Relaxed point defects in Ag2GeSeS2 (Cmc21)

Each is one defect in a periodic cell, named by the atoms that it adds and removes. Nearby atoms may have rearranged, and its site needn't be the most stable one. Unless it was free, the lattice is the bulk crystal's, which may come from another functional.

Co in place of one Ag atom (Ag15CoGe8S16Se8, charge +1, atomic moments summing to 2.8 μB), relaxed in HSE06:
48
Lattice="0 7.1092 -6.6564 0 7.1092 6.6564 11.9394 0 0" pbc="T T T"
Se 6.004 8.133 -4.454
S 1.822 8.505 -4.356
S 4.122 4.899 -4.156
S 10.085 8.502 -4.185
S 7.84 4.904 -4.125
Ge 11.916 9.553 -3.672
Ge 5.977 5.895 -3.583
Ag 9.968 6.108 -3.373
Ag 2.026 6.166 -3.379
Ag 3.997 9.572 -3.369
Ag 7.976 9.67 -3.278
Se 0.105 9.682 -1.204
Se 0.084 2.434 -1.103
Se 5.926 6.032 -1.128
S 1.881 5.741 -0.882
S 10.114 5.691 -0.875
S 4.119 9.332 -0.861
S 3.964 2.043 -0.782
S 7.666 2.226 -0.838
S 7.843 9.252 -0.802
S 10.064 12.885 -0.818
S 1.846 13.053 -0.742
Ge 0.041 4.739 -0.286
Ge 5.954 8.285 -0.282
Ge 11.925 11.912 -0.269
Ge 5.909 1.08 -0.237
Ag 9.837 1.094 -0.053
Co 1.961 1.069 -0.028
Ag 3.941 4.49 -0.034
Ag 7.953 4.625 -0.003
Ag 2.023 8.111 -0.044
Ag 10.01 8.08 -0.029
Ag 7.988 11.624 0.041
Ag 3.987 11.725 -0.02
Se 0.028 4.68 2.166
Se 5.934 8.162 2.183
Se 0.042 11.714 2.176
S 4.115 4.881 2.48
S 7.823 4.916 2.498
S 1.869 8.444 2.461
S 10.102 8.49 2.486
Ge 5.958 5.916 3.023
Ge 0.034 9.454 3.023
Ag 9.906 6.124 3.336
Ag 7.944 9.611 3.313
Ag 2.068 6.098 3.384
Ag 3.939 9.652 3.363
Se 6.003 5.99 5.501

Co in place of one Ag atom (Ag15CoGe8S16Se8, atomic moments summing to 2 μB), relaxed in HSE06:
48
Lattice="0 7.1092 -6.6564 0 7.1092 6.6564 11.9394 0 0" pbc="T T T"
Se 5.976 8.168 -4.487
S 1.795 8.462 -4.332
S 4.114 4.922 -4.192
S 10.054 8.503 -4.178
S 7.828 4.917 -4.126
Ge 11.919 9.508 -3.66
Ge 5.964 5.926 -3.622
Ag 3.921 9.556 -3.369
Ag 2.01 6.143 -3.334
Ag 9.973 6.121 -3.341
Ag 7.952 9.678 -3.285
Se 5.91 6.035 -1.157
Se 0.078 9.671 -1.197
Se 0.15 2.386 -1.077
S 4.003 2.056 -0.856
S 10.13 5.684 -0.85
S 7.726 2.219 -0.839
S 1.869 5.735 -0.836
S 7.846 9.244 -0.803
S 4.121 9.341 -0.849
S 10.067 12.87 -0.81
S 1.803 13.107 -0.751
Ge 5.919 1.121 -0.293
Ge 0.043 4.672 -0.279
Ge 5.953 8.281 -0.292
Ge 0.012 11.91 -0.268
Ag 9.898 1.081 -0.056
Ag 3.899 11.773 -0.073
Co 2.054 1.086 0.018
Ag 3.935 4.454 -0.027
Ag 7.94 4.626 -0.019
Ag 1.999 8.126 -0.026
Ag 10.053 8.092 -0.019
Ag 7.999 11.619 0.039
Se 0.017 4.649 2.178
Se 5.941 8.168 2.172
Se 0.03 11.733 2.207
S 4.118 4.877 2.483
S 7.826 4.923 2.49
S 1.861 8.439 2.48
S 10.117 8.491 2.501
Ge 5.96 5.917 3.022
Ge 0.042 9.48 3.078
Ag 9.939 6.117 3.339
Ag 7.959 9.615 3.302
Ag 3.938 9.673 3.302
Ag 2.036 6.068 3.384
Se 6.002 5.996 5.491

Co in place of one Ag atom (Ag15CoGe8S16Se8, charge -1, atomic moments summing to 2.8 μB), loosely relaxed in HSE06:
48
Lattice="0 7.1092 -6.6564 0 7.1092 6.6564 11.9394 0 0" pbc="T T T"
Se 5.976 8.162 -4.485
S 1.885 8.323 -4.506
S 9.955 8.379 -4.401
S 4.12 4.891 -4.195
S 7.812 4.91 -4.129
Se 11.838 4.778 -3.956
Ge 11.892 9.217 -3.819
Ge 5.954 5.907 -3.63
Ag 3.874 9.533 -3.359
Ag 8.035 9.648 -3.272
Ag 2.089 6.095 -3.241
Ag 9.754 6.235 -3.114
Se 0.118 9.554 -1.517
Se 5.924 6.069 -1.161
Se 0.083 2.397 -1.034
S 7.664 2.271 -0.902
S 10.197 12.817 -0.855
S 4.017 2.131 -0.832
S 7.857 9.28 -0.778
S 4.109 9.373 -0.833
S 1.862 13.157 -0.847
S 1.886 5.754 -0.719
S 10.082 5.723 -0.647
Ag 9.786 0.972 -0.27
Ge 5.917 1.129 -0.281
Ge 5.955 8.327 -0.306
Ge 0.032 4.702 -0.218
Co 2.047 1.063 -0.136
Ag 1.886 8.218 -0.072
Ag 10.239 8.242 -0.101
Ag 3.871 11.839 -0.095
Ag 3.98 4.534 0.033
Ge 0.109 11.731 -0.042
Ag 8.164 11.692 0.022
Ag 7.894 4.598 0.054
Se 0.029 4.459 2.185
Se 5.932 8.153 2.167
S 1.804 8.544 2.447
S 4.107 4.877 2.536
S 7.836 4.928 2.546
S 10.162 8.519 2.461
Ge 5.96 5.907 3.049
Ge 0.012 9.612 3.134
Ag 7.999 9.582 3.221
Ag 1.941 6.123 3.285
Ag 10.039 6.124 3.336
Ag 3.917 9.629 3.293
Se 6.038 6.021 5.512

Co in place of one Ag atom (Ag15CoGe8S16Se8, charge +2), relaxed in HSE06:
48
Lattice="0 7.1092 -6.6564 0 7.1092 6.6564 11.9394 0 0" pbc="T T T"
Se 5.976 8.142 -4.49
S 1.713 8.508 -4.441
S 4.098 4.924 -4.185
S 7.833 4.897 -4.125
S 10.045 8.514 -4.142
Ge 5.969 5.898 -3.606
Ge 11.841 9.606 -3.627
Ag 2.031 6.2 -3.37
Ag 3.977 9.528 -3.39
Ag 9.946 6.105 -3.346
Ag 7.929 9.669 -3.265
Se 5.915 6.011 -1.152
Se 0.166 9.771 -1.18
Se 0.21 2.33 -1.004
S 3.868 1.94 -0.877
S 10.174 5.641 -0.859
S 1.915 5.707 -0.881
S 4.099 9.332 -0.88
S 7.596 2.245 -0.843
S 7.836 9.235 -0.795
S 10.077 12.937 -0.787
S 1.885 13.258 -0.724
Ge 5.878 1.026 -0.269
Ge 5.937 8.27 -0.296
Ge 0.094 4.702 -0.238
Ge 0.004 12.006 -0.217
Ag 3.959 4.402 -0.074
Ag 2.023 8.072 -0.082
Ag 9.784 1.145 -0.03
Ag 7.977 4.65 -0.012
Ag 9.998 8.062 -0.001
Ag 4.009 11.731 -0.047
Co 2.015 1.094 0.054
Ag 8.014 11.608 0.051
Se 0.04 4.721 2.214
Se 5.93 8.158 2.167
Se 0.069 11.739 2.219
S 4.09 4.835 2.446
S 1.91 8.43 2.423
S 7.809 4.901 2.491
S 10.14 8.497 2.529
Ge 5.935 5.896 2.98
Ge 0.093 9.428 3.031
Ag 7.952 9.599 3.316
Ag 3.95 9.689 3.299
Ag 2.114 6.117 3.39
Ag 9.862 6.121 3.352
Se 6.012 5.947 5.459

Co in place of one Ag atom (Ag15CoGe8S16Se8, charge +4), loosely relaxed in HSE06:
48
Lattice="0 7.1092 -6.6564 0 7.1092 6.6564 11.9394 0 0" pbc="T T T"
Se 6.031 8.148 -4.466
S 1.713 8.487 -4.442
S 4.15 4.889 -4.2
S 7.907 4.963 -4.15
S 9.997 8.595 -4.181
Ge 5.986 5.896 -3.587
Ge 11.864 9.633 -3.647
Ag 2.065 6.148 -3.428
Ag 3.991 9.488 -3.398
Ag 10.025 6.24 -3.35
Ag 7.956 9.814 -3.182
Se 0.147 9.772 -1.199
Se 5.951 5.985 -1.129
Se 0.164 2.341 -1.019
S 7.604 2.157 -0.918
S 10.104 5.613 -0.9
S 1.867 5.731 -0.931
S 4.106 9.308 -0.888
S 10.059 12.92 -0.85
S 3.83 1.973 -0.844
S 7.875 9.203 -0.8
S 1.901 13.246 -0.684
Ge 0.069 4.704 -0.268
Ge 5.933 8.251 -0.288
Ge 5.822 1.034 -0.241
Ge 0.006 11.997 -0.233
Ag 7.984 4.47 -0.056
Ag 2.016 8.071 -0.078
Co 2.001 1.096 0.046
Ag 9.756 1.064 -0.022
Ag 3.889 4.488 -0.038
Ag 4.055 11.684 -0.047
Ag 9.933 7.912 0.083
Ag 8.039 11.553 0.058
Se 0.076 4.745 2.183
Se 5.931 8.144 2.185
Se 0.026 11.75 2.216
S 7.856 4.927 2.406
S 1.848 8.428 2.414
S 4.095 4.817 2.477
S 10.054 8.541 2.528
Ge 5.942 5.867 2.996
Ge 0.047 9.446 3.059
Ag 9.946 6.142 3.282
Ag 3.886 9.656 3.301
Ag 7.881 9.702 3.264
Ag 2.168 6.159 3.457
Se 6.04 5.954 5.482

Co in place of one Ag atom (Ag15CoGe8S16Se8, charge -2, atomic moments summing to 3.5 μB), relaxed in HSE06:
48
Lattice="0 7.1092 -6.6564 0 7.1092 6.6564 11.9394 0 0" pbc="T T T"
S 1.893 8.349 -4.536
S 9.971 8.409 -4.461
S 4.167 4.976 -4.196
Se 6.002 8.279 -4.158
S 7.801 4.991 -4.114
Se 11.837 4.789 -3.981
Ge 11.899 9.237 -3.851
Ge 5.97 6.019 -3.521
Ag 2.091 6.12 -3.287
Ag 3.803 9.501 -3.233
Ag 9.763 6.301 -3.134
Ag 8.136 9.62 -3.125
Se 0.119 9.585 -1.555
Se 5.937 6.034 -1.064
S 7.585 2.278 -1.047
Se 0.039 2.401 -1.042
S 3.988 2.116 -0.927
S 1.885 5.755 -0.764
S 10.185 12.848 -0.797
S 1.862 13.162 -0.839
S 10.083 5.729 -0.687
S 4.093 9.354 -0.712
S 7.87 9.266 -0.643
Ag 9.617 1.013 -0.361
Ge 0.031 4.712 -0.255
Co 2.053 1.104 -0.181
Ge 5.899 1.075 -0.189
Ge 5.954 8.292 -0.232
Ag 1.827 8.189 -0.071
Ag 10.3 8.223 -0.105
Ag 3.924 11.877 -0.119
Ag 3.95 4.445 -0.021
Ag 7.954 4.471 0.033
Ge 0.113 11.735 -0.042
Ag 8.08 11.748 0.01
Se 0.039 4.489 2.141
Se 5.928 8.057 2.204
S 4.092 4.793 2.468
S 7.901 4.846 2.491
S 1.811 8.549 2.452
S 10.18 8.5 2.46
Ge 5.984 5.759 3.019
Ge 0.017 9.621 3.125
Ag 7.992 9.633 3.083
Ag 3.948 9.709 3.226
Ag 2.008 6.114 3.287
Ag 10.014 6.12 3.387
Se 6.041 5.939 5.393
